Relaxed structures: amorphous SiO2/HfO2 with an oxide layer of 50% Ca and 50% Ge

Each slab has the added oxide between SiO2 below and HfO2 above. Learned potentials melted, quenched and relaxed it. DFT then relaxed only its middle, for up to 12 steps.

A slab (Ca4Ge4Hf24O108Si24), relaxed in r2SCAN:
164
Lattice="10.5 0 0 0 10.5 0 0 0 29" pbc="T T F"
O 7.549 8.555 5.343
O 9.002 6.321 5.525
O 10.416 8.448 5.48
O 5.518 10.246 5.688
O 6.22 2.295 5.875
Si 8.935 7.883 5.885
O 3.552 1.296 5.985
O 8.865 1.651 6.068
O 2.024 6.709 6.137
O 2.268 9.375 6.097
O 0.997 1.225 6.213
O 8.237 4.099 6.335
O 0.493 4.634 6.283
Si 5.123 1.172 6.365
Si 1.264 8.144 6.384
Si 6.49 9.203 6.422
Si 2.34 0.419 6.619
Si 7.66 2.62 6.587
Si 9.44 5.14 6.553
Si 10.136 1.412 7.038
Si 1.809 5.321 7.004
O 3.163 4.462 7.306
O 5.609 8.139 7.278
O 8.773 8.165 7.493
O 7.305 10.165 7.471
O 9.89 0.076 7.917
O 0.75 8.021 7.933
O 5.156 1.197 8.003
O 9.471 5.821 8.031
O 10.246 2.674 8.067
O 2.434 0.303 8.229
O 7.465 2.416 8.191
Si 8.641 9.618 8.195
O 1.423 5.681 8.557
O 5.323 3.706 8.703
Si 4.047 4.688 8.698
O 4.529 6.225 8.709
Si 0.167 6.698 8.729
Si 5.025 7.752 8.754
Si 6.013 2.256 8.9
O 3.753 8.69 9.17
Si 2.871 9.994 9.532
Si 10.463 2.558 9.701
O 8.3 9.462 9.748
O 6.264 7.747 9.779
O 3.189 4.38 10.032
O 1.181 1.586 10.168
O 0.469 3.986 10.288
O 10.432 7.017 10.278
O 1.552 9.421 10.287
O 3.491 0.658 10.541
O 6.005 1.88 10.458
O 9.19 2.018 10.511
Si 7.112 8.805 10.659
Si 1.911 4.279 10.976
O 5.971 9.846 11.113
Si 2.307 1.444 11.352
Si 6.074 0.852 11.747
Si 0.884 9.676 11.742
Si 0.424 6.76 11.802
O 9.914 10.275 11.785
Si 9.133 1.217 11.948
O 1.591 5.596 11.896
O 7.901 8.14 11.869
O 2.315 2.98 11.953
O 7.607 0.913 12.247
O 1.041 8.172 12.399
O 1.842 0.318 12.463
O 9.662 6.351 12.683
O 5.093 1.02 12.999
Si 8.278 7.149 13.079
O 9.712 2.061 13.179
O 7.034 6.14 13.165
Ca 0.903 3.501 14.08
O 6.945 3.458 14.059
Ca 3.052 8.705 14.138
O 8.652 8.088 14.377
Ge 6.47 5.064 14.456
O 9.458 4.309 14.816
O 5.103 7.935 14.847
O 2.643 2.28 14.914
Hf 8.476 2.422 14.903
O 4.75 5.179 14.949
O 0.777 9.527 14.92
O 7.271 0.768 15.034
Hf 5.274 0.957 15.115
O 3.465 10.407 15.417
Ge 9.996 8.529 15.534
O 1.897 4.698 15.624
O 2.689 7.24 15.697
O 10.378 1.817 15.82
O 7.214 5.864 15.815
Hf 1.725 0.761 15.923
O 5.271 2.651 16.005
Ge 4.413 6.726 15.963
Ca 6.856 8.743 15.992
O 10.426 6.904 16.151
Hf 3.486 3.547 16.301
Hf 8.968 5.2 16.543
O 8.973 9.13 16.806
O 8.334 3.264 16.895
Hf 1.56 5.998 17.01
O 5.64 10.477 16.964
O 3.686 5.568 17.218
O 1.944 2.394 17.407
O 5.44 7.217 17.478
O 0.723 10.293 17.556
O 0.106 4.544 17.684
Hf 10.273 2.484 17.787
Ca 6.374 2.818 18.147
O 4.121 3.198 18.238
O 8.318 6.152 18.245
O 2.308 7.646 18.335
O 8.798 1.229 18.468
Ge 1.728 9.304 18.619
O 3.159 10.268 18.612
Hf 9.16 9.874 18.729
Hf 5.157 10.146 18.82
O 7.37 8.995 18.937
Hf 3.881 6.483 19.102
Hf 6.851 6.992 19.062
O 2.342 5.036 19.331
Hf 2.569 3.075 19.413
O 0.734 1.958 19.533
O 5.564 5.396 19.548
O 0.279 8.81 19.544
O 5.595 1.36 19.601
O 5.042 8.258 19.649
O 4.045 3.3 21.208
O 9.297 3.303 21.198
O 4.046 6.797 21.208
O 9.297 6.796 21.198
O 4.05 10.297 21.206
O 9.3 10.295 21.198
O 1.325 3.292 21.4
O 6.572 3.296 21.403
O 1.325 6.791 21.402
O 6.574 6.794 21.404
O 1.327 10.292 21.397
O 6.575 10.294 21.399
Hf 0.215 1.541 21.682
Hf 5.462 1.544 21.692
Hf 0.211 5.042 21.685
Hf 5.46 5.046 21.693
Hf 0.214 8.541 21.683
Hf 5.463 8.545 21.691
Hf 2.795 3.291 22.792
Hf 8.049 3.295 22.786
Hf 2.797 6.791 22.792
Hf 8.051 6.793 22.787
Hf 2.797 10.291 22.79
Hf 8.051 10.293 22.784
O 1.65 1.54 23.213
O 4.093 1.544 23.163
O 6.905 1.544 23.213
O 9.345 1.547 23.152
O 1.649 5.039 23.215
O 4.09 5.046 23.166
O 6.903 5.044 23.216
O 9.343 5.047 23.159
O 1.65 8.543 23.214
O 4.092 8.543 23.163
O 6.904 8.546 23.214
O 9.345 8.543 23.154

A slab (Ca4Ge4Hf24O108Si24), relaxed in r2SCAN:
164
Lattice="10.5 0 0 0 10.5 0 0 0 29" pbc="T T F"
O 5.884 4.93 5.322
O 6.747 2.186 5.409
O 7.482 9.965 5.475
O 4.007 6.961 5.607
O 6.456 7.503 5.62
O 4.28 2.982 5.771
O 2.08 8.963 5.815
O 2.395 1.121 5.891
O 1.597 6.34 5.944
Si 5.82 3.424 5.978
O 1.711 3.65 5.975
Si 5.43 6.338 6.05
Si 7.099 0.85 6.275
Si 2.645 7.499 6.296
O 8.898 7.745 6.333
Si 7.484 8.54 6.287
Si 2.865 2.581 6.412
O 9.919 5.189 6.394
Si 1.023 4.974 6.586
Si 1.762 10.338 6.645
O 0.201 0.15 6.975
O 5.765 0.5 7.175
Si 9.241 6.435 7.223
O 8.332 1.097 7.295
O 6.34 3.605 7.519
O 5.428 6.012 7.665
O 7.07 8.876 7.835
O 7.943 5.783 7.915
O 2.886 7.628 7.901
O 3.097 2.569 8.011
Si 9.657 0.679 8.105
O 2.472 10.2 8.089
O 1.308 4.886 8.188
Si 6.574 5.019 8.302
O 10.321 6.966 8.345
Si 6.027 9.979 8.425
Si 3.154 8.936 8.823
O 10.076 2.051 8.9
O 4.735 9.194 8.953
Si 0.494 5.741 9.256
O 9.353 10.006 9.256
Si 3.097 2.797 9.589
O 6.486 0.434 9.694
O 10.136 4.537 9.928
O 6.416 4.92 9.868
O 4.316 1.822 10.071
O 1.646 2.599 10.239
Si 0.016 2.914 10.209
O 3.572 4.2 10.307
O 1.538 6.386 10.303
O 2.622 8.829 10.316
Si 5.762 1.456 10.722
Si 9.243 9.455 10.839
O 8.985 7.765 11.001
O 6.684 2.753 11.237
Si 6.641 4.435 11.379
O 0.294 9.687 11.371
O 9.86 2.536 11.57
Si 1.811 9.309 11.61
O 8.247 10.215 11.809
Si 3.728 4.225 11.919
Si 1.477 6.349 11.899
O 7.854 5.377 11.972
O 5.211 0.736 12.109
O 2.592 0.106 12.207
O 5.255 4.697 12.228
Si 8.975 6.611 12.183
O 10.481 5.944 12.307
O 2.586 5.271 12.536
O 1.783 7.867 12.493
O 3.432 2.755 12.676
Si 3.738 1.113 12.82
Ca 8.819 1.494 13.06
O 8.894 7.35 13.621
Ca 5.378 9.248 13.69
O 3.95 0.54 14.284
O 6.362 7.418 14.514
O 3.728 8.002 14.487
O 10.216 1.126 14.723
O 7.886 3.664 14.889
Ca 1.546 7.521 14.899
Ca 2.303 4.037 15.005
O 0.25 4.779 14.99
Ge 7.983 7.413 15.142
O 5.388 2.471 15.182
O 5.171 5.17 15.317
Ge 6.256 3.888 15.634
Ge 0.925 0.702 15.78
Ge 9.246 4.514 15.753
Hf 4.763 7.082 15.821
O 1.605 9.57 15.833
O 2.244 1.933 15.927
O 2.839 6.007 16.032
O 8.339 8.844 16.033
O 5.504 9.611 15.99
O 8.477 6.054 16.13
Hf 4.66 0.896 16.228
O 9.342 3.543 17.25
O 6.311 1.011 17.35
O 6.198 7.488 17.33
O 6.603 3.912 17.386
Hf 7.081 9.547 17.492
O 0.763 0.648 17.625
O 0.956 7.47 17.608
O 1.49 4.082 17.703
O 3.398 0.348 17.79
O 8.612 0.469 17.772
Hf 2.146 9.268 17.818
O 3.601 7.884 17.908
Hf 2.373 2.204 18.036
Hf 7.786 2.283 18.049
O 4.136 2.971 18.017
Hf 2.367 5.938 17.966
O 4.05 5.62 18.943
Hf 10.374 4.016 19.136
Hf 5.421 4.076 19.141
O 9.24 5.644 19.082
Hf 5.358 7.374 19.128
O 9.08 8.985 19.129
Hf 10.006 0.308 19.239
Hf 10.156 7.34 19.236
O 6.346 9.112 19.399
O 9.276 2.276 19.452
O 6.616 2.522 19.642
O 1.18 9.354 19.571
O 1.322 2.312 19.681
O 1.212 5.788 19.672
O 6.472 5.778 19.659
O 0.03 0.529 21.283
O 5.282 0.527 21.285
O 0.027 4.017 21.293
O 5.277 4.016 21.287
O 0.029 7.515 21.282
O 5.28 7.517 21.28
O 2.555 0.52 21.474
O 7.805 0.523 21.481
O 2.551 4.016 21.487
O 7.802 4.02 21.49
O 2.551 7.513 21.471
O 7.802 7.521 21.478
Hf 1.435 2.267 21.773
Hf 6.687 2.271 21.775
Hf 1.435 5.764 21.772
Hf 6.687 5.769 21.769
Hf 1.439 9.267 21.76
Hf 6.69 9.271 21.768
Hf 4.021 0.516 22.864
Hf 9.274 0.521 22.867
Hf 4.022 4.015 22.87
Hf 9.271 4.019 22.876
Hf 4.02 7.514 22.859
Hf 9.271 7.52 22.865
O 0.063 2.267 23.247
O 5.311 2.269 23.244
O 0.061 5.771 23.244
O 5.311 5.768 23.236
O 0.063 9.271 23.227
O 5.311 9.268 23.232
O 2.872 2.263 23.299
O 8.123 2.269 23.303
O 2.873 5.77 23.296
O 8.121 5.775 23.298
O 2.872 9.265 23.285
O 8.124 9.27 23.296

A slab (Ca4Ge4Hf24O108Si24), relaxed in r2SCAN:
164
Lattice="10.5 0 0 0 10.5 0 0 0 29" pbc="T T F"
O 0.84 8.941 5.291
O 9.098 7.178 5.534
O 5.346 7.885 5.61
O 3.725 9.862 5.554
O 6.382 10.398 5.745
O 8.989 4.465 5.796
O 1.665 0.791 5.858
O 8.192 1.866 5.951
O 2.261 3.598 6.022
O 4.191 5.452 5.987
O 6.791 5.821 6.011
Si 2.143 9.735 5.995
Si 9.937 8.491 6.07
Si 5.168 9.394 6.178
O 8.937 9.77 6.16
Si 8.383 5.905 6.28
Si 5.375 6.476 6.409
Si 7.77 0.373 6.459
Si 1.586 2.216 6.62
Si 9.028 3.075 6.647
O 0.037 2.566 6.826
Si 2.922 4.879 6.814
O 1.899 6.135 7.053
O 2.336 8.826 7.356
O 10.449 7.977 7.525
Si 1.474 7.513 7.833
O 5.347 9.317 7.806
O 8.534 5.994 7.905
O 2.355 1.893 8.006
O 5.153 6.781 8.006
O 7.542 0.557 8.054
O 8.458 3.424 8.146
O 3.437 4.273 8.245
Si 5.214 8.133 8.921
Si 8.52 4.809 9.016
Si 2.932 2.97 9.06
O 1.431 6.757 9.321
Si 8.455 0.369 9.438
O 10.123 0.473 9.445
O 3.679 8.368 9.438
O 9.941 4.926 9.738
O 1.757 3.906 9.875
O 7.343 4.998 10.067
Si 0.96 5.333 10.055
O 8.193 9.399 10.114
O 3.579 2.213 10.318
O 5.976 7.902 10.33
O 8.017 1.529 10.455
O 1.45 9.287 10.473
Si 0.49 0.078 10.794
Si 2.89 8.66 10.803
O 5.976 3.017 11.005
O 4.944 5.368 11.12
Si 6.354 4.548 11.28
O 1.398 1.288 11.398
O 5.893 0.507 11.538
Ge 4.995 7.037 11.541
Si 6.874 1.793 11.568
O 0.965 5.775 11.614
O 9.365 7.471 11.604
Si 8.753 8.968 11.598
Si 2.736 2.14 11.719
O 3.228 7.316 11.708
O 3.687 9.756 11.655
O 9.948 10.049 11.919
Si 4.737 0.059 12.539
Si 10.289 6.511 12.555
O 2.657 3.422 12.705
O 6.933 4.827 12.732
O 7.652 9.116 12.749
O 3.745 1.361 12.866
O 7.438 2.134 13.004
O 5.691 7.343 13.079
O 9.514 5.281 13.187
Ca 2.404 5.704 13.502
O 0.667 7.266 13.662
Hf 8.41 3.763 13.776
Si 6.512 8.619 13.799
O 5.344 9.803 13.811
O 9.918 2.534 14.021
Ge 3.402 2.664 14.332
O 4.784 3.701 14.666
O 1.606 0.275 14.991
Ca 5.965 5.91 15.103
O 7.007 8.009 15.146
O 3.646 6.386 15.165
O 1.979 2.996 15.27
Ca 0.425 8.826 15.283
O 4.197 1.411 15.461
Hf 0.319 1.709 15.496
O 7.85 4.387 15.572
O 9.326 0.043 15.951
O 2.658 8.804 16.147
Hf 2.954 0.277 16.593
Hf 5.256 2.908 16.565
Ge 3.462 7.313 16.597
O 10.072 2.835 17.019
O 5.213 4.779 17.071
O 6.446 10.479 17.128
Ge 8.187 10.146 17.212
O 5.029 7.405 17.424
O 10.332 8.265 17.4
O 1.338 1.003 17.494
O 7.017 2.736 17.472
Hf 8.632 4.178 17.467
O 2.369 6.787 17.886
O 3.933 2.218 17.978
O 10.228 5.444 18.023
O 7.819 8.67 18.2
O 7.591 5.794 18.282
O 3.792 9.828 18.253
O 8.714 0.735 18.578
Hf 9.29 7.233 18.553
Hf 5.654 9.184 18.586
Hf 5.594 5.675 18.825
Hf 0.01 1.876 18.856
Ca 1.658 9.067 19.001
Hf 1.521 5.551 19.131
O 3.517 4.836 19.24
Hf 7.215 1.949 19.329
O 8.856 3.185 19.31
O 1.317 3.484 19.536
Hf 3.515 2.95 19.712
O 6.002 0.37 19.802
O 5.686 3.605 19.771
O 0.464 7.2 19.82
O 5.721 7.434 19.792
O 0.672 0.356 19.887
O 7.301 2.065 21.442
O 2.054 5.56 21.449
O 7.304 5.551 21.442
O 2.051 9.056 21.45
O 7.299 9.053 21.441
O 2.053 2.054 21.451
O 4.775 2.058 21.637
O 10.027 2.059 21.637
O 4.778 5.557 21.635
O 10.03 5.559 21.641
O 4.773 9.058 21.638
O 10.025 9.058 21.636
Hf 0.644 0.308 21.932
Hf 5.89 0.308 21.925
Hf 0.647 3.808 21.933
Hf 5.898 3.808 21.928
Hf 0.646 7.309 21.934
Hf 5.893 7.308 21.924
Hf 3.312 2.056 23.032
Hf 8.559 2.057 23.026
Hf 3.315 5.556 23.03
Hf 8.559 5.555 23.028
Hf 3.309 9.056 23.033
Hf 8.557 9.056 23.025
O 2.018 0.306 23.404
O 7.267 0.309 23.39
O 2.023 3.809 23.402
O 7.27 3.81 23.403
O 2.021 7.309 23.406
O 7.269 7.305 23.394
O 4.461 0.308 23.457
O 9.708 0.307 23.454
O 4.465 3.807 23.455
O 9.712 3.806 23.456
O 4.463 7.306 23.454
O 9.709 7.309 23.458

A slab (Ca4Ge4Hf24O108Si24), relaxed in r2SCAN:
164
Lattice="10.5 0 0 0 10.5 0 0 0 29" pbc="T T F"
O 9.739 0.756 5.241
O 1.187 9.284 5.371
O 9.006 8.667 5.569
O 8.738 3.546 5.668
O 8.251 6.157 5.653
Si 10.173 9.781 5.827
O 2.245 6.961 6.028
O 3.973 8.956 5.97
O 6.047 0.08 6.086
Si 9.345 2.083 6.152
O 5.645 2.652 6.178
O 3.972 4.904 6.177
O 6.487 8.022 6.239
Si 2.411 8.58 6.243
Si 8.047 7.609 6.366
Si 8.325 4.835 6.59
Si 5.438 9.182 6.646
O 3.032 2.526 6.696
O 0.265 2.458 6.818
Si 4.377 3.445 6.809
Si 6.451 1.424 6.89
O 8.058 1.578 7.012
Si 2.793 5.747 6.956
O 1.712 4.614 7.428
O 6.914 4.845 7.437
O 10.213 9.863 7.448
Si 1.647 2.975 7.45
O 9.506 5.06 7.702
O 2.159 9.079 7.779
O 8.411 7.379 7.975
O 3.34 6.514 8.269
O 5.422 9.258 8.289
O 5.941 1.275 8.423
O 4.755 3.789 8.37
O 0.404 7.352 8.372
Si 0.667 8.96 8.392
Si 9.608 6.411 8.601
Si 6.05 4.673 8.818
O 1.731 2.239 8.88
Si 5.485 0.017 9.323
O 5.294 5.833 9.701
O 7.138 3.933 9.781
Si 3.755 6.435 9.812
O 0.421 9.368 9.925
O 4.081 0.495 9.964
O 9.994 5.858 10.053
Si 1.27 2.212 10.438
O 2.415 5.688 10.495
O 6.424 10.251 10.6
O 3.863 7.799 10.651
O 0.042 1.24 10.779
O 0.8 3.704 10.792
Si 0.852 5.306 10.786
Si 10.339 10.183 11.211
Si 7.289 3.56 11.355
Si 3.757 0.784 11.519
O 2.429 1.706 11.454
O 8.762 10.09 11.502
O 7.476 1.972 11.635
Si 7.35 0.326 11.817
O 5.872 4.167 11.956
O 8.527 4.381 12.008
Si 3.968 8.243 12.236
O 0.415 5.789 12.277
O 3.701 9.86 12.262
O 4.768 1.635 12.473
O 0.6 9.628 12.503
O 5.259 7.667 12.932
Si 9.541 5.165 13.002
O 2.631 7.689 13.034
Ge 4.975 3.246 13.158
O 6.829 10.412 13.286
O 3.48 3.741 13.807
O 8.719 6.28 13.81
Ge 1.429 8.805 13.834
O 10.337 4.118 13.945
Ca 2.098 5.603 13.952
Ca 6.407 6.249 14.093
O 6.274 3.441 14.361
O 0.591 7.437 14.576
O 2.124 9.999 14.791
Ca 2.972 1.391 15.061
Hf 6.345 9.764 15.147
O 7.367 8.029 15.262
Hf 9.269 7.527 15.528
O 5.238 1.061 15.718
O 4.683 8.683 15.703
O 9.781 9.424 15.713
Hf 10.48 3.691 15.842
O 7.747 0.51 15.941
Hf 6.799 2.341 15.889
O 0.819 1.852 16.026
O 1.708 4.818 16.035
O 8.826 2.639 16.068
O 5.23 5.879 16.201
O 9.319 5.558 16.405
Hf 9.737 0.671 16.585
Ge 4.434 7.388 16.771
O 2.814 7.03 17.327
O 6.69 3.556 17.496
O 6.452 9.57 17.633
O 0.212 4.054 17.94
Hf 2.008 5.324 17.886
O 8.966 7.716 17.93
O 0.634 9.954 17.9
O 3.419 10.067 17.901
O 3.737 4.247 17.977
Hf 5.676 5.136 18.127
Hf 9.238 5.595 18.364
O 5.29 7.24 18.36
Ge 5.076 10.279 18.471
O 9.437 1.464 18.572
Si 2.019 10.394 18.652
O 5.093 1.48 18.911
O 0.497 6.505 18.919
O 7.351 6.06 18.981
O 2.008 1.479 19.098
Hf 7.098 8.153 19.129
Hf 0.001 8.451 19.274
Ca 7.3 2.333 19.394
Hf 0.15 2.735 19.449
Hf 3.701 2.887 19.484
O 1.935 3.998 19.844
O 9.033 4.005 19.838
O 5.356 4.043 19.897
O 8.786 9.218 19.913
O 1.802 9.372 19.902
O 5.572 9.416 19.925
O 0.124 2.822 21.543
O 3.649 2.823 21.546
O 7.137 2.82 21.549
O 0.139 8.073 21.541
O 3.659 8.075 21.539
O 7.149 8.072 21.544
O 0.14 0.101 21.734
O 3.644 0.102 21.732
O 7.143 0.102 21.741
O 0.141 5.348 21.741
O 3.647 5.35 21.742
O 7.143 5.351 21.747
Hf 1.892 4.242 22.026
Hf 5.395 4.237 22.035
Hf 8.889 4.236 22.032
Hf 1.893 9.492 22.019
Hf 5.395 9.487 22.023
Hf 8.891 9.487 22.025
Hf 0.136 1.574 23.126
Hf 3.641 1.573 23.127
Hf 7.139 1.574 23.134
Hf 0.145 6.826 23.127
Hf 3.65 6.828 23.127
Hf 7.147 6.827 23.134
O 1.89 0.433 23.544
O 5.386 0.427 23.55
O 1.883 2.872 23.493
O 5.389 2.87 23.512
O 8.882 2.871 23.51
O 1.9 8.126 23.49
O 5.4 8.124 23.502
O 8.896 8.123 23.504
O 8.892 0.428 23.552
O 1.896 5.686 23.55
O 5.394 5.682 23.558
O 8.898 5.68 23.556

A slab (Ca4Ge4Hf24O108Si24), relaxed in r2SCAN:
164
Lattice="10.5 0 0 0 10.5 0 0 0 29" pbc="T T F"
O 0.157 7.94 5.448
O 8.508 2.124 5.481
O 2.84 7.321 5.531
O 8 7.351 5.492
O 0.565 1.267 5.635
O 2.162 9.77 5.645
O 5.884 2.443 5.72
O 5.411 6.386 5.696
O 7.429 4.682 5.849
O 9.048 9.944 5.846
O 3.276 1.653 5.851
Si 1.643 8.293 6.028
Si 9.534 1 6.114
Si 9.2 8.319 6.098
Si 7.337 3.072 6.154
Si 6.974 6.236 6.167
Si 1.981 0.748 6.26
Si 3.934 6.487 6.39
O 3.195 5.057 6.615
Si 4.66 1.943 6.67
O 4.979 0.571 7.486
O 1.437 8.235 7.625
O 9.583 1.3 7.717
O 9.196 7.953 7.7
O 7.467 2.858 7.762
O 4.41 3.12 7.759
O 7.012 6.582 7.769
O 4.149 7.168 7.832
O 1.915 0.639 7.906
Si 3.121 4.091 7.903
O 1.792 3.168 8.035
O 7.395 0.229 8.332
Si 8.22 1.629 8.52
Si 5.835 0.018 8.739
Si 8.152 7.243 8.729
O 5.449 8.999 8.857
Si 1.863 1.843 8.998
Si 4.257 8.013 9.203
Si 1.421 8.175 9.233
O 3.495 4.769 9.369
O 8.633 5.945 9.629
O 2.883 8.777 9.587
O 1.282 6.621 9.764
O 7.698 8.334 9.786
O 6.137 5.145 9.884
O 3.098 1.514 9.977
O 5.622 0.816 10.074
O 8.355 2.033 10.06
O 0.713 2.231 10.098
O 0.332 8.999 10.131
Si 4.721 4.584 10.449
O 4.626 7.252 10.569
Si 7.492 5.444 10.693
Si 4.442 1.585 10.838
O 4.98 3.068 10.83
Si 1.191 6.195 11.347
Si 7.508 8.326 11.389
O 0.88 4.586 11.532
Si 8.209 2.529 11.592
Si 0.665 2.925 11.575
O 7.882 4.153 11.577
Si 10.394 8.831 11.715
O 7.386 6.707 11.771
O 6.296 9.293 11.752
O 4.453 5.182 11.925
Si 4.11 6.758 12.049
O 0.054 7.187 12.031
O 8.821 9.019 12.002
O 2.492 6.756 12.113
O 9.71 2.595 12.216
O 4.503 0.924 12.305
O 7.262 1.547 12.444
O 1.702 2.174 12.582
O 0.586 9.995 12.571
Ge 6.075 0.242 12.732
O 4.816 7.491 13.255
Ge 1.316 0.744 13.597
Ca 8.764 5.597 13.739
O 2.692 10.316 14.094
O 6.086 10.118 14.323
O 7.364 4.146 14.523
O 7.79 7.521 14.589
O 0.599 1.475 15.02
Hf 5.715 8.023 14.965
O 10.348 5.507 15.261
O 9.233 10.065 15.427
Ge 8.402 8.607 15.84
Ge 3.159 10.155 15.778
O 5.343 6.254 15.925
O 3.968 8.591 15.875
Ca 0.971 3.583 15.957
Hf 6.482 4.537 16.128
O 4.219 0.93 16.194
O 2.371 5.714 16.191
Ca 6.646 0.829 16.316
O 6.844 8.982 16.522
Hf 10.409 0.472 16.822
Hf 0.642 6.485 16.751
O 1.706 10.061 16.754
O 5.591 2.986 16.913
O 9.484 7.839 17.042
Hf 3.696 6.84 17.274
O 7.911 4.72 17.406
O 9.68 2.221 17.452
O 2.429 2.943 17.577
O 1.98 7.79 17.787
Hf 4.262 1.923 18.062
O 0.421 5.103 18.157
O 5.281 7.71 18.212
O 8.858 10.278 18.214
O 5.952 0.704 18.437
O 3.541 0.135 18.738
O 3.613 5.489 18.755
O 0.626 0.495 18.927
Hf 9.041 4.547 19.028
Hf 8.918 8.298 19.04
Hf 1.97 9.435 19.126
Hf 2.191 4.102 19.154
Hf 5.337 9.467 19.23
O 8.343 6.361 19.297
Hf 9.345 1.479 19.358
O 7.885 2.963 19.643
Ca 5.854 6.004 19.569
O 3.753 2.978 19.778
O 0.186 3.134 19.793
O 0.242 8.351 19.774
O 7.147 8.643 19.844
O 3.641 8.465 19.904
O 2.048 4.498 21.42
O 5.545 4.505 21.418
O 9.047 4.499 21.415
O 2.049 9.747 21.419
O 5.546 9.754 21.416
O 9.043 9.75 21.416
O 2.046 1.97 21.612
O 5.545 1.977 21.61
O 9.047 1.973 21.612
O 2.046 7.219 21.613
O 5.546 7.227 21.616
O 9.046 7.222 21.607
Hf 0.297 3.087 21.901
Hf 3.795 3.09 21.901
Hf 7.296 3.091 21.898
Hf 0.297 8.336 21.898
Hf 3.794 8.339 21.903
Hf 7.297 8.341 21.899
Hf 2.045 0.5 23.003
Hf 5.545 0.504 23
Hf 9.044 0.501 23.001
Hf 2.045 5.75 23.005
Hf 5.545 5.753 23.004
Hf 9.045 5.752 22.999
O 0.296 1.648 23.43
O 3.795 1.65 23.427
O 7.295 1.651 23.425
O 0.296 4.457 23.372
O 3.797 4.458 23.376
O 7.296 4.459 23.372
O 0.293 6.899 23.427
O 3.794 6.899 23.431
O 7.299 6.901 23.426
O 0.294 9.706 23.37
O 3.797 9.708 23.376
O 7.296 9.709 23.374

A slab (Ca4Ge4Hf24O108Si24), relaxed in r2SCAN:
164
Lattice="10.5 0 0 0 10.5 0 0 0 29" pbc="T T F"
O 2.934 7.616 5.191
O 2.021 5.082 5.345
O 2.283 10.496 5.559
O 10.009 3.853 5.71
O 4.697 5.555 5.749
Si 3.159 6.142 5.875
O 1.854 2.555 5.965
O 7.084 4.106 5.966
Si 1.091 3.98 6.143
Si 2.674 8.983 6.073
O 6.705 0.15 6.324
Si 2.622 1.268 6.543
O 4.266 1.364 6.531
O 9.384 10.019 6.52
Si 8.585 3.684 6.556
Si 6.032 5.204 6.639
O 4.204 9.258 6.65
Si 5.177 0.056 6.93
O 8.49 2.088 6.9
O 6.965 6.523 6.893
O 1.292 8.655 6.905
Si 8.154 0.487 7.051
O 9.471 7.399 7.123
Si 10.236 8.835 7.316
O 2.877 6.383 7.462
O 1.141 4.42 7.709
O 8.774 4.814 7.737
Si 8.352 6.4 7.755
O 2.164 1.002 8.103
O 5.543 4.683 8.113
Si 2.068 5.465 8.526
O 5.476 10.496 8.493
O 8.065 0.122 8.629
O 10.206 9.215 8.896
O 1.116 6.505 9.296
O 8.114 6.859 9.27
O 3.201 4.669 9.393
Si 4.836 4.608 9.547
Si 2.057 1.271 9.734
Si 9.11 10.111 9.746
Si 5.18 9.741 9.916
O 1.165 2.602 10.06
O 5.436 3.219 10.117
O 3.638 9.255 10.072
O 3.502 1.652 10.271
O 5.946 8.365 10.316
O 5.248 5.834 10.493
O 9.482 0.916 10.618
O 1.585 0.009 10.687
Si 8.429 7.461 10.72
O 8.497 9.06 10.799
O 5.613 0.437 10.933
Si 4.921 1.922 10.933
Si 0.875 6.63 10.884
O 9.815 6.828 11.259
Si 2.562 9.316 11.309
Si 0.924 3.508 11.389
O 1.156 5.12 11.379
Si 5.75 7.095 11.361
O 1.76 7.86 11.441
O 9.809 3.328 11.683
O 7.35 6.83 11.762
Si 9.032 1.867 11.852
O 7.462 2.191 11.862
O 4.94 2.344 12.494
O 1.895 3.072 12.59
O 4.913 7.321 12.675
O 3.252 9.483 12.754
Ca 8.71 5.183 13.019
Si 6.461 2.708 13.1
O 9.48 1.329 13.283
O 6.811 4.214 13.406
O 2.727 5.712 13.847
Ge 2.013 4.144 14.017
Hf 3.387 7.565 14.033
O 10.274 6.626 14.059
O 9.772 9.222 14.139
Ca 4.769 0.346 14.186
O 6.519 1.773 14.388
O 0.316 4.192 14.537
Ge 9.97 0.379 14.632
O 1.699 8.327 14.709
Si 0.152 8.033 14.799
O 6.416 9.487 14.793
O 1.037 0.811 15.122
O 2.927 3.15 15.081
O 8.394 5.277 15.447
Ge 10.12 5.534 15.558
O 4.325 7.798 15.742
Ca 6.509 6.767 15.92
O 8.87 0.559 16.009
Ca 7.08 3.255 15.961
Ge 7.255 10.139 16.121
Hf 2.301 1.78 16.308
O 5.44 4.712 16.268
O 10.171 7.584 16.292
O 3.903 0.649 16.391
O 7.726 8.692 17.006
O 6.606 0.955 17.111
O 0.317 5.193 17.119
O 8.761 2.949 17.449
O 0.838 2.13 17.72
O 3.34 2.819 17.837
O 2.99 6.175 17.766
Hf 3.993 8.158 17.814
Hf 4.546 4.657 17.938
O 2.433 9.315 18.042
O 5.543 6.597 18.117
Hf 9.328 8.097 18.113
O 10.259 9.866 18.115
Hf 4.921 1.146 18.193
Hf 9.441 1.194 18.242
O 8.343 6.204 18.335
Hf 9.399 4.504 18.4
O 5.249 9.542 18.646
O 5.784 3.131 18.67
O 0.549 7.718 19.309
Hf 1.868 2.764 19.399
Hf 1.913 6.211 19.433
O 8.22 0.567 19.627
Hf 1.312 9.803 19.573
O 2.922 0.987 19.677
O 0.502 4.495 19.698
O 3.159 4.456 19.745
Hf 6.783 6.738 19.665
O 7.994 8.425 19.741
O 3.534 7.56 19.847
O 0.275 1.189 19.95
O 8.417 3.772 20.035
O 5.537 1.096 20.146
O 5.76 5.111 20.65
Hf 6.576 2.949 20.723
Hf 6.696 9.986 20.679
O 8.131 6.233 21.145
O 6.057 7.747 21.343
O 2.53 9.556 21.342
O 2.165 2.912 21.467
O 2.384 6.171 21.482
O 0.041 9.531 21.466
Hf 3.742 0.919 21.604
Hf 9.38 4.599 21.722
O 10.427 6.39 21.72
Hf 9.347 0.777 21.756
O 7.449 1.505 21.781
O 4.79 2.738 21.757
Hf 3.684 4.532 21.781
Hf 3.973 7.956 21.791
O 10.036 2.695 21.961
O 4.968 9.88 22.029
Hf 9.043 7.899 22.127
O 8.04 9.693 22.125
O 7.471 4.112 22.501
Hf 6.598 5.976 22.58
O 4.603 6.123 22.842
Hf 1.348 9.629 23.055
Hf 1.173 2.744 23.161
Hf 1.287 6.282 23.181
O 2.561 0.961 23.267
O 0.056 0.779 23.449
O 2.642 8.008 23.421
O 2.553 4.387 23.49
O 0.077 4.57 23.502
O 7.873 7.103 23.532
O 0.114 8.04 23.605
